Relaxed structures: P-62m SrP(10-10) on I23 Bi12SiO20(110)

3 cells of SrP(10-10) on 2 of Bi12SiO20(110), with [1-213] along [001]; the film is strained by +2.1% and −3.5% in the plane and +0.5% along its normal. The learned potential PET-MAD placed the film on the substrate, for up to three pairs of terminations. DFT then relaxed up to 6 Å on each side of the interface, with the rest of the substrate held and the rest of the film rigid, and the same atoms of each slab alone.

The interface (72 Bi, 120 O, 72 P, 6 Si and 72 Sr atoms), relaxed in r2SCAN+rVV10:
342
Lattice="5.814 8.2222 0 -11.6279 8.2222 0 0 0 64" pbc="T T F"
Bi -8.158 11.415 7.538
Bi 0.563 11.415 7.538
O -10.034 10.111 7.832
O -1.313 10.111 7.832
O 2.06 4.567 8.137
O -0.847 12.789 8.137
O -6.805 7.924 8.221
O 1.916 7.924 8.221
O -1.049 3.575 8.356
O -3.956 11.798 8.356
Bi -2.136 5.397 8.734
Bi -8.961 8.337 8.689
Bi -0.24 8.337 8.689
Bi -5.043 13.619 8.734
O -3.863 4.258 8.883
O -6.77 12.48 8.883
Bi 0.708 3.273 9.344
O -7.983 10.15 9.328
O 0.738 10.15 9.328
Bi -2.199 11.495 9.344
Bi -6.007 6.467 9.459
Bi 2.714 6.467 9.459
O -3.459 7.287 9.597
O -6.366 15.509 9.597
Bi -5.758 10.012 9.823
Bi 2.963 10.012 9.823
O -8.087 5.914 9.98
O 0.634 5.914 9.98
O -9.971 8.286 10.749
O -1.25 8.286 10.749
O -1.805 5.017 10.819
O -4.712 13.239 10.819
O -0.622 1.466 10.859
O -6.33 8.221 10.919
Si -2.925 8.161 10.851
O 2.391 8.221 10.919
O -3.529 9.688 10.859
Si -5.832 16.383 10.851
O -3.435 2.652 11.692
O -6.342 10.874 11.692
Bi -0.098 6.056 11.914
Bi -3.005 14.278 11.914
Bi -3.665 4.82 11.988
Bi -6.572 13.043 11.988
Bi -8.823 10.217 12.221
Bi -0.102 10.217 12.221
O -3.322 7.436 12.271
O -6.229 15.659 12.271
O 0.613 4.079 12.488
O -2.294 12.301 12.488
O -6.443 6.166 12.735
O 2.278 6.166 12.735
Bi -5.858 8.155 13.031
Bi 2.863 8.155 13.031
Bi -0.752 2.686 13.237
Bi -3.659 10.908 13.237
O -7.989 8.681 13.384
O 0.732 8.681 13.384
O -2.28 4.747 13.572
O -8.094 11.727 13.623
O 0.627 11.727 13.623
O -5.187 12.969 13.572
O 1.147 1.623 13.676
O -1.76 9.845 13.676
Bi -10.707 7.75 14.377
Bi -1.986 7.75 14.377
Bi -6.566 4.822 14.475
Bi 2.155 4.822 14.475
O -4.667 5.734 15.176
O 4.054 5.734 15.176
O -3.687 8.611 15.229
O 5.034 8.611 15.229
O -0.579 3.543 15.28
O -3.486 11.766 15.28
O -6.594 7.695 15.468
O 2.127 7.695 15.468
Bi -3.031 4.297 15.616
Bi -5.938 12.519 15.616
Bi -7.8 9.528 15.822
Bi 0.921 9.528 15.822
O -9.501 8.36 16.142
O -0.78 8.36 16.142
O -2.175 6.062 16.33
O -5.082 14.285 16.33
O 2.357 3.333 16.639
Bi -4.893 7.388 16.64
Bi 3.828 7.388 16.64
O -0.55 11.555 16.639
Bi -0.044 2.27 16.846
Bi -2.951 10.492 16.846
Bi -0.044 6.019 16.962
Bi -2.951 14.242 16.962
O -2.175 1.701 17.125
O -5.082 9.923 17.125
Si -5.814 4.111 17.986
O -4.164 4.111 17.986
O -0.535 4.111 17.986
Si 2.907 4.111 17.986
O -6.364 5.667 17.986
O 2.357 5.667 17.986
O -7.574 9.088 17.986
O 1.147 9.088 17.986
O -7.071 12.333 17.986
O -3.442 12.333 17.986
O -9.3 6.739 18.848
O -0.579 6.739 18.848
Bi -5.938 10.187 19.011
Bi 2.783 10.187 19.011
Bi -9.473 8.937 19.127
Bi -0.752 8.937 19.127
O 2.357 3.333 19.334
Bi -3.031 6.071 19.333
O -0.55 11.555 19.334
Bi -5.938 14.294 19.333
O -5.187 8.193 19.643
O 3.534 8.193 19.643
O -0.579 2.051 19.831
O -3.486 10.273 19.831
Bi -0.044 4.044 20.151
Bi -2.951 12.266 20.151
Bi -6.566 6.797 20.358
Bi 2.155 6.797 20.358
O -2.175 4.57 20.505
O -5.082 12.792 20.505
O -2.28 7.616 20.744
O -8.094 8.858 20.693
O 0.627 8.858 20.693
O -5.187 15.838 20.744
O -4.667 5.734 20.797
O 4.054 5.734 20.797
Bi -4.893 3.639 21.498
Bi -7.8 11.861 21.498
Bi -0.752 0.711 21.596
Bi -3.659 8.933 21.596
O 1.147 1.623 22.297
O 2.127 4.5 22.35
O -1.76 9.845 22.297
O -0.78 12.722 22.35
O -6.393 7.654 22.401
O 2.328 7.654 22.401
O -0.78 3.584 22.589
O -3.687 11.806 22.589
Bi -8.845 8.408 22.736
Bi -0.124 8.408 22.736
Bi -1.986 5.417 22.942
Bi -4.893 13.639 22.942
O -3.712 4.276 23.217
O -6.564 12.439 23.266
O 0.714 10.201 23.444
O 5.164 7.325 23.581
O -7.992 10.114 23.558
O -3.392 7.406 23.705
Bi 0.919 3.238 23.778
Bi -2.004 11.439 23.766
Bi -5.795 6.278 23.924
Bi 2.788 6.401 23.959
O 0.636 5.874 24.195
Bi -5.899 10.056 24.209
O -7.937 5.891 24.347
Bi 2.642 10.417 24.346
O -0.611 1.461 24.884
O -10.124 8.073 24.941
Si 5.666 8.114 24.925
O -1.124 8.18 24.949
O -3.344 9.767 24.904
Si -2.759 8.248 24.964
O -4.637 13.216 25.134
O -1.932 4.994 25.204
O 2.371 8.319 25.177
O -6.121 8.105 25.306
Bi -3.277 14.616 25.993
Bi -0.212 6.124 26.065
O -6.319 10.855 26.109
O -4.046 2.931 26.223
O 5.093 7.334 26.24
Bi -6.705 13.076 26.203
O -3.143 7.555 26.413
O 0.533 3.999 26.483
O -5.219 5.689 26.611
O 2.208 6.165 26.915
Bi -3.244 4.806 27.042
Bi -0.12 10.285 27.056
Bi -5.112 7.679 27.183
Bi 2.931 8.084 27.243
Bi -0.216 2.239 27.299
Bi -3.906 11.494 27.496
Bi -8.149 10.048 27.565
O 0.935 8.675 27.805
O -2.385 12.931 27.768
O -5.342 13.018 27.789
O -7.985 12.126 27.917
O -1.757 3.228 28.317
O 1.531 2.251 28.683
Bi 1.721 4.892 28.652
Bi -7.728 6.685 28.965
O -0.112 10.94 28.981
O -7.007 9.743 29.242
O -4.086 11.1 29.527
Sr -6.468 12.163 29.886
P -3.742 6.344 30.155
Sr 1.118 9.363 30.326
Sr -1.854 11.82 30.36
Sr -1.656 4.08 30.489
P 2.474 6.538 30.61
Sr -4.89 9.17 30.616
P -5.861 6.228 30.732
P 0.234 6.479 30.681
Sr -10.121 9.38 30.79
P -5.552 14.899 30.82
P -3.434 14.693 31.019
P -2.769 2.315 32.786
P -0.509 2.376 32.836
Sr -4.602 4.732 32.929
Sr 1.385 4.807 32.929
Sr -1.639 7.59 32.858
Sr 4.204 7.684 32.91
P -2.784 10.406 32.949
P -0.528 10.448 32.865
P -6.311 10.534 32.916
P -8.534 10.517 33.02
Sr -7.426 7.667 33.083
Sr -4.565 12.934 33.054
Sr 1.277 9.221 35.031
Sr -10.369 9.237 35.067
Sr -4.522 9.218 35.093
P -5.687 6.415 35.248
P -3.379 6.369 35.245
P 0.127 6.415 35.248
P 2.435 6.369 35.245
P -5.687 14.638 35.248
P -3.379 14.591 35.245
Sr -1.626 3.743 35.409
Sr -7.44 11.965 35.409
Sr -1.626 11.965 35.409
Sr -7.44 7.854 37.421
Sr -1.626 7.854 37.421
Sr 4.188 7.854 37.421
P 0.125 2.304 37.584
P -9.194 10.48 37.587
P -5.689 10.527 37.584
P -3.381 10.48 37.587
P 0.125 10.527 37.584
P 2.433 10.48 37.587
Sr -4.528 5.11 37.756
Sr 1.286 5.11 37.756
Sr -4.528 13.332 37.756
Sr -1.644 3.471 39.923
P -8.577 6.425 39.923
P -6.315 6.356 39.923
P -2.763 6.425 39.923
P -0.501 6.356 39.923
P 3.051 6.425 39.923
Sr -10.372 8.929 39.924
Sr -4.558 8.929 39.924
Sr 1.256 8.929 39.924
Sr -7.458 11.693 39.923
Sr -1.644 11.693 39.923
P -6.315 14.578 39.923
Sr -4.529 5.11 42.093
Sr 1.285 5.11 42.093
Sr -4.529 13.332 42.093
P 0.127 2.304 42.262
P -9.193 10.48 42.258
P -5.687 10.527 42.262
P -3.379 10.48 42.258
P 0.127 10.527 42.262
P 2.435 10.48 42.258
Sr -7.44 7.854 42.423
Sr -1.626 7.854 42.423
Sr 4.188 7.854 42.423
Sr -1.626 3.743 44.434
Sr -7.44 11.965 44.434
Sr -1.626 11.965 44.434
P -5.689 6.415 44.598
P -3.381 6.369 44.601
P 0.125 6.415 44.598
P 2.433 6.369 44.601
P -5.689 14.638 44.598
P -3.381 14.591 44.601
Sr -10.342 9.221 44.769
Sr -4.528 9.221 44.769
Sr 1.286 9.221 44.769
P -0.501 2.244 46.937
P -2.763 2.314 46.937
Sr -4.558 4.818 46.937
Sr 1.256 4.818 46.937
Sr -7.458 7.582 46.937
Sr -1.644 7.582 46.937
Sr 4.17 7.582 46.937
P -8.577 10.536 46.937
P -6.315 10.466 46.937
P -2.763 10.536 46.937
P -0.501 10.466 46.937
Sr -4.558 13.04 46.937
Sr -10.343 9.221 49.106
Sr -4.529 9.221 49.106
Sr 1.285 9.221 49.106
P -5.687 6.415 49.275
P -3.379 6.369 49.272
P 0.127 6.415 49.275
P 2.435 6.369 49.272
P -5.687 14.638 49.275
P -3.379 14.591 49.272
Sr -1.626 3.743 49.436
Sr -7.44 11.965 49.436
Sr -1.626 11.965 49.436
Sr -7.44 7.854 51.448
Sr -1.626 7.854 51.448
Sr 4.188 7.854 51.448
P 0.125 2.304 51.611
P -9.194 10.48 51.615
P -5.689 10.527 51.611
P -3.381 10.48 51.615
P 0.125 10.527 51.611
P 2.433 10.48 51.615
Sr -4.528 5.11 51.783
Sr 1.286 5.11 51.783
Sr -4.528 13.332 51.783
Sr -1.63 3.461 53.95
Sr -10.353 8.9 53.882
Sr -4.539 8.9 53.882
Sr 1.275 8.9 53.882
Sr -7.444 11.683 53.95
Sr -1.63 11.683 53.95
P -8.572 6.385 54.047
P -6.313 6.386 54.048
P -2.758 6.385 54.047
P -0.499 6.386 54.048
P 3.056 6.385 54.047
P -6.313 14.608 54.048
P 0.164 2.263 56.149
Sr -4.538 4.951 56.127
Sr 1.276 4.951 56.127
P -5.65 10.485 56.149
P 0.164 10.485 56.149
Sr -4.538 13.173 56.127
P -9.243 10.491 56.153
P -3.429 10.491 56.153
P 2.385 10.491 56.153
Sr -7.447 8.212 56.372
Sr -1.634 8.212 56.372
Sr 4.18 8.212 56.372

The strained slab of P-62m SrP(10-10) alone (72 P and 72 Sr atoms), relaxed in r2SCAN+rVV10:
144
Lattice="5.814 8.2222 0 -11.6279 8.2222 0 0 0 40.32" pbc="T T F"
Sr -1.62 4.003 7.224
Sr -7.434 12.225 7.224
Sr -1.62 12.225 7.224
P -5.639 6.287 7.434
P -3.414 6.287 7.439
P 0.175 6.287 7.434
P 2.4 6.287 7.439
P -5.639 14.509 7.434
P -3.414 14.509 7.439
Sr -10.339 8.966 7.484
Sr -4.525 8.966 7.484
Sr 1.289 8.966 7.484
P -2.739 2.189 9.541
P -0.496 2.188 9.543
P -8.553 10.411 9.541
P -6.31 10.411 9.543
P -2.739 10.411 9.541
P -0.496 10.411 9.543
Sr -7.432 7.477 9.634
Sr -1.618 7.477 9.634
Sr 4.196 7.477 9.634
Sr -4.529 4.699 9.711
Sr 1.285 4.699 9.711
Sr -4.529 12.921 9.711
Sr -10.332 9.131 11.781
Sr -4.518 9.131 11.781
Sr 1.296 9.131 11.781
P -5.674 6.331 11.983
P -3.365 6.285 11.979
P 0.14 6.331 11.983
P 2.449 6.285 11.979
P -3.365 14.507 11.979
P -5.674 14.553 11.983
Sr -1.613 3.659 12.144
Sr -7.427 11.881 12.144
Sr -1.613 11.881 12.144
Sr -7.427 7.77 14.155
Sr -1.613 7.77 14.155
Sr 4.201 7.77 14.155
P 0.138 2.22 14.319
P -9.181 10.396 14.322
P -5.676 10.442 14.319
P -3.367 10.396 14.322
P 0.138 10.442 14.319
P 2.447 10.396 14.322
Sr -4.514 5.026 14.49
Sr 1.3 5.026 14.49
Sr -4.514 13.248 14.49
Sr -1.631 3.387 16.658
P -8.563 6.341 16.658
P -6.301 6.271 16.658
P -2.749 6.341 16.658
P -0.487 6.271 16.658
P 3.065 6.341 16.658
Sr -10.359 8.845 16.658
Sr -4.545 8.845 16.658
Sr 1.269 8.845 16.658
Sr -7.445 11.609 16.658
Sr -1.631 11.609 16.658
P -6.301 14.494 16.658
Sr -4.516 5.026 18.827
Sr 1.298 5.026 18.827
Sr -4.516 13.248 18.827
P 0.14 2.22 18.996
P -9.179 10.396 18.993
P -5.674 10.442 18.996
P -3.365 10.396 18.993
P 0.14 10.442 18.996
P 2.449 10.396 18.993
Sr -7.427 7.77 19.157
Sr -1.613 7.77 19.157
Sr 4.201 7.77 19.157
Sr -1.613 3.659 21.169
Sr -7.427 11.881 21.169
Sr -1.613 11.881 21.169
P -5.676 6.331 21.332
P -3.367 6.285 21.336
P 0.138 6.331 21.332
P 2.447 6.285 21.336
P -3.367 14.507 21.336
P -5.676 14.553 21.332
Sr -10.328 9.137 21.504
Sr -4.514 9.137 21.504
Sr 1.3 9.137 21.504
P -2.749 2.23 23.671
P -0.487 2.16 23.671
Sr -4.545 4.734 23.672
Sr 1.269 4.734 23.672
Sr -7.445 7.498 23.671
Sr -1.631 7.498 23.671
Sr 4.183 7.498 23.671
P -6.301 10.382 23.671
P -0.487 10.382 23.671
P -8.563 10.452 23.671
P -2.749 10.452 23.671
Sr -4.545 12.956 23.672
Sr -10.33 9.137 25.841
Sr -4.516 9.137 25.841
Sr 1.298 9.137 25.841
P -5.674 6.331 26.01
P -3.365 6.285 26.006
P 0.14 6.331 26.01
P 2.449 6.285 26.006
P -3.365 14.507 26.006
P -5.674 14.553 26.01
Sr -1.613 3.659 26.171
Sr -7.427 11.881 26.171
Sr -1.613 11.881 26.171
Sr -7.427 7.77 28.182
Sr -1.613 7.77 28.182
Sr 4.201 7.77 28.182
P 0.138 2.22 28.346
P -9.181 10.396 28.349
P -5.676 10.442 28.346
P -3.367 10.396 28.349
P 0.138 10.442 28.346
P 2.447 10.396 28.349
Sr -4.514 5.026 28.517
Sr 1.3 5.026 28.517
Sr -4.514 13.248 28.517
Sr -10.339 8.816 30.616
Sr -4.526 8.816 30.616
Sr 1.288 8.816 30.616
Sr -1.616 3.377 30.684
Sr -7.431 11.599 30.684
Sr -1.616 11.599 30.684
P -8.559 6.301 30.782
P -6.3 6.302 30.782
P -2.744 6.301 30.782
P -0.486 6.302 30.782
P 3.069 6.301 30.782
P -6.3 14.524 30.782
P 0.178 2.179 32.884
Sr -4.524 4.867 32.861
Sr 1.29 4.867 32.861
P -9.23 10.407 32.887
P -5.636 10.401 32.884
P -3.416 10.407 32.887
P 0.178 10.401 32.884
P 2.398 10.407 32.887
Sr -4.524 13.089 32.861
Sr -7.434 8.128 33.106
Sr -1.62 8.128 33.106
Sr 4.194 8.128 33.106
